Relaxed crystal structures

Zn4Cr3O13 (P-43m), relaxed in r2SCAN+U:
{"group": "P-43m", "cell": {"a": 8.047}, "sites": [["Zn", "4e", 0.1447, 0.1447, 0.1447], ["Cr", "3d", 0.5, 0, 0], ["O", "1a", 0, 0, 0], ["O", "12i", 0.1161, 0.1161, 0.3798]]}

Be4Cr3O13 (P-43m), relaxed in r2SCAN+U:
{"group": "P-43m", "cell": {"a": 7.352}, "sites": [["Be", "4e", 0.1443, 0.1443, 0.1443], ["Cr", "3d", 0.5, 0, 0], ["O", "1a", 0, 0, 0], ["O", "12i", 0.123, 0.123, 0.3629]]}

BeCrO4 (F-43m), relaxed in r2SCAN+U:
{"group": "F-43m", "cell": {"a": 7.488}, "sites": [["Cr", "4a", 0, 0, 0], ["Be", "4c", 0.25, 0.25, 0.25], ["O", "16e", 0.1257, 0.1257, 0.1257]]}

Li4CrO5 (F-43m), relaxed in r2SCAN+U:
{"group": "F-43m", "cell": {"a": 8.015}, "sites": [["O", "4a", 0, 0, 0], ["Cr", "4b", 0.5, 0.5, 0.5], ["Li", "16e", 0.126, 0.126, 0.126], ["O", "16e", 0.3814, 0.3814, 0.3814]]}
